Relaxed structures: Im-3m Mo(110) on Fd-3m MgAl2O4(100)

9 cells of Mo(110) on 2 of MgAl2O4(100), with [1-12] along [001]; the film is strained by +4.5% and −1.5% in the plane and −1.2% along its normal. The learned potential PET-MAD placed the film on the substrate, for up to three pairs of terminations. DFT then relaxed up to 6 Å on each side of the interface, with the rest of the substrate held and the rest of the film rigid, and the same atoms of each slab alone.

The interface (Al36Mg18Mo54O72), relaxed in r2SCAN+rVV10:
180
Lattice="5.7005 5.7005 0 -5.7005 5.7005 0 0 0 44.8" pbc="T T F"
O 1.285 3.203 6.868
O 1.285 8.904 6.868
O -1.613 4.568 7.417
O 4.088 4.568 7.417
Al -0.041 3.941 7.502
Al -0.041 9.642 7.502
Mg -2.949 3.095 8.039
Mg 2.751 3.095 8.039
O -0.086 1.124 9.113
O -0.086 6.825 9.113
O 0.094 4.374 9.243
Al -1.517 5.614 9.151
Al 4.183 5.614 9.151
O -2.915 6.973 9.218
O 2.785 6.973 9.218
O 0.094 10.075 9.243
O -2.986 4.439 9.488
O 2.715 4.439 9.488
Al -4.354 5.754 9.476
Al 1.347 5.754 9.476
Mg 0.008 2.702 10.282
Mg 0.008 8.403 10.282
O -1.615 5.713 11.161
O 4.086 5.713 11.161
Al -2.866 4.282 11.325
Al 2.835 4.283 11.325
O -4.141 5.779 11.28
O 1.56 5.779 11.28
Al -2.831 7.149 11.305
Al 2.87 7.149 11.305
O -1.575 2.849 11.405
O 1.573 2.844 11.428
O -1.575 8.55 11.405
O 1.573 8.545 11.428
Mg -0.061 5.698 12.328
Mg 5.639 5.698 12.328
O -2.85 4.122 13.219
O 2.85 4.122 13.219
O -2.85 7.279 13.219
O 2.85 7.279 13.219
Al -1.425 2.85 13.327
Al 1.425 2.85 13.327
Al -1.425 8.551 13.327
Al 1.425 8.551 13.327
O 0 1.578 13.436
O 0 4.122 13.436
O 0 7.279 13.436
O 0 9.823 13.436
Mg -2.85 5.7 14.335
Mg 2.85 5.7 14.335
O -1.272 2.85 15.234
O 1.272 2.85 15.234
O -1.272 8.551 15.234
O 1.272 8.551 15.234
Al 0 1.425 15.343
Al 0 4.275 15.343
Al 0 7.126 15.343
Al 0 9.976 15.343
O -4.429 5.7 15.451
O -1.272 5.701 15.451
O 1.272 5.7 15.451
O 4.429 5.7 15.451
Mg -2.85 2.85 16.35
Mg 2.85 2.85 16.35
O 0 1.272 17.25
O 0 4.429 17.25
O 0 6.972 17.25
O 0 10.129 17.25
Al -4.275 5.7 17.358
Al -1.425 5.7 17.358
Al 1.425 5.7 17.358
Al 4.275 5.7 17.358
O -2.85 4.429 17.466
O 2.85 4.429 17.466
O -2.85 6.972 17.466
O 2.85 6.972 17.466
Mg 0 2.85 18.366
Mg 0 8.551 18.366
O -4.122 5.7 19.265
O -1.578 5.7 19.265
O 1.578 5.701 19.265
O 4.122 5.7 19.265
Al -2.85 4.275 19.373
Al 2.85 4.275 19.373
Al -2.85 7.126 19.373
Al 2.85 7.126 19.373
O -1.578 2.85 19.482
O 1.578 2.85 19.482
O -1.578 8.551 19.482
O 1.578 8.551 19.482
Mg -0.001 5.658 20.38
Mg -0.001 11.361 20.397
O -2.846 4.131 21.303
O 2.85 4.111 21.285
O -2.847 7.263 21.285
O 2.855 7.295 21.28
O 0.017 1.605 21.423
Al -1.421 2.88 21.39
Al 1.434 2.86 21.396
Al -1.433 8.53 21.377
Al 1.439 8.548 21.406
O 0.02 4.111 21.542
O 0.017 7.255 21.464
O 0.012 9.758 21.503
Mg 2.877 5.711 22.369
Mg -2.765 5.701 22.458
Al -0.042 1.359 23.233
O 1.256 2.785 23.339
O 4.525 5.684 23.272
Al -0.026 7.062 23.294
O -1.317 8.468 23.319
O -1.264 2.813 23.356
O 1.249 8.482 23.362
Al -0.118 9.93 23.428
Al -0.022 4.239 23.546
O -4.428 5.689 23.526
O -1.151 5.678 23.511
O 1.322 5.698 23.569
Mg -2.881 8.458 24.542
Mg 2.884 8.471 24.593
Al -4.166 5.357 25.267
Al 1.869 5.563 25.269
O -0.051 10.059 25.299
O 3.229 6.71 25.409
O 0.364 4.288 25.532
O -3.128 6.846 25.643
Mo 4.317 5.155 26.899
Mo -0.597 2.918 27.142
Mo 0.649 9.102 27.111
Mo -2.618 4.542 27.228
Mo -0.07 5.82 27.22
Mo -1.917 7.651 27.219
Mo 1.953 4.023 27.284
Mo 2.505 7.223 27.303
Mo -4.473 6.764 27.39
Mo -0.993 1.176 29.345
Mo -4.811 4.966 29.302
Mo 2.205 5.615 29.333
Mo -1.557 9.416 29.307
Mo 1.553 2.467 29.41
Mo -2.859 3.081 29.359
Mo -0.349 4.348 29.376
Mo -2.216 6.28 29.381
Mo 0.293 7.519 29.363
Mo -2.564 4.674 31.55
Mo 4.408 5.305 31.525
Mo 0.62 9.1 31.537
Mo -0.664 2.761 31.555
Mo 1.88 4.059 31.565
Mo -0.021 5.953 31.558
Mo -4.45 6.568 31.557
Mo 2.513 7.215 31.568
Mo -1.923 7.854 31.553
Mo -0.973 1.192 33.746
Mo 1.561 2.459 33.746
Mo -2.873 3.092 33.746
Mo -0.339 4.359 33.746
Mo -4.773 4.993 33.746
Mo 2.194 5.626 33.746
Mo -2.239 6.259 33.746
Mo 0.294 7.526 33.746
Mo -1.606 9.426 33.746
Mo -0.658 2.772 35.949
Mo 1.876 4.038 35.949
Mo -2.558 4.672 35.949
Mo 4.409 5.305 35.949
Mo -0.025 5.939 35.949
Mo -4.458 6.572 35.949
Mo 2.509 7.205 35.949
Mo -1.925 7.839 35.949
Mo 0.609 9.106 35.949
Mo -0.973 1.19 38.032
Mo 1.561 2.457 38.032
Mo -2.873 3.091 38.032
Mo -0.34 4.357 38.032
Mo -4.773 4.991 38.032
Mo 2.194 5.624 38.032
Mo -2.24 6.258 38.032
Mo 0.294 7.524 38.032
Mo -1.606 9.424 38.032

The strained slab of Im-3m Mo(110) alone (Mo54), relaxed in r2SCAN+rVV10:
54
Lattice="5.7005 5.7005 0 -5.7005 5.7005 0 0 0 24" pbc="T T F"
Mo -0.602 2.791 6.612
Mo 1.932 4.057 6.612
Mo -2.502 4.691 6.612
Mo 4.465 5.324 6.612
Mo 0.032 5.957 6.612
Mo -4.402 6.591 6.612
Mo 2.565 7.224 6.612
Mo -1.869 7.858 6.612
Mo 0.665 9.124 6.612
Mo -0.919 1.208 8.683
Mo 1.614 2.475 8.683
Mo -2.82 3.108 8.683
Mo -0.286 4.375 8.683
Mo -4.72 5.008 8.683
Mo 2.248 5.642 8.683
Mo -2.186 6.275 8.683
Mo 0.347 7.542 8.683
Mo -1.553 9.442 8.683
Mo -0.602 2.791 10.89
Mo 1.931 4.058 10.89
Mo -2.502 4.691 10.89
Mo 4.465 5.324 10.89
Mo 0.031 5.958 10.89
Mo -4.402 6.591 10.89
Mo 2.565 7.225 10.89
Mo -1.869 7.858 10.89
Mo 0.665 9.125 10.89
Mo -0.918 1.207 13.089
Mo 1.615 2.474 13.089
Mo -2.818 3.107 13.089
Mo -0.285 4.374 13.089
Mo -4.719 5.008 13.089
Mo 2.249 5.641 13.089
Mo -2.185 6.274 13.089
Mo 0.348 7.541 13.089
Mo -1.552 9.441 13.089
Mo -0.604 2.787 15.292
Mo 1.93 4.054 15.292
Mo -2.504 4.687 15.292
Mo 4.463 5.32 15.292
Mo 0.03 5.954 15.292
Mo -4.404 6.587 15.292
Mo 2.563 7.221 15.292
Mo -1.87 7.854 15.292
Mo 0.663 9.121 15.292
Mo -0.919 1.206 17.375
Mo 1.615 2.472 17.375
Mo -2.819 3.106 17.375
Mo -0.285 4.372 17.375
Mo -4.719 5.006 17.375
Mo 2.248 5.639 17.375
Mo -2.186 6.273 17.375
Mo 0.348 7.539 17.375
Mo -1.552 9.44 17.375
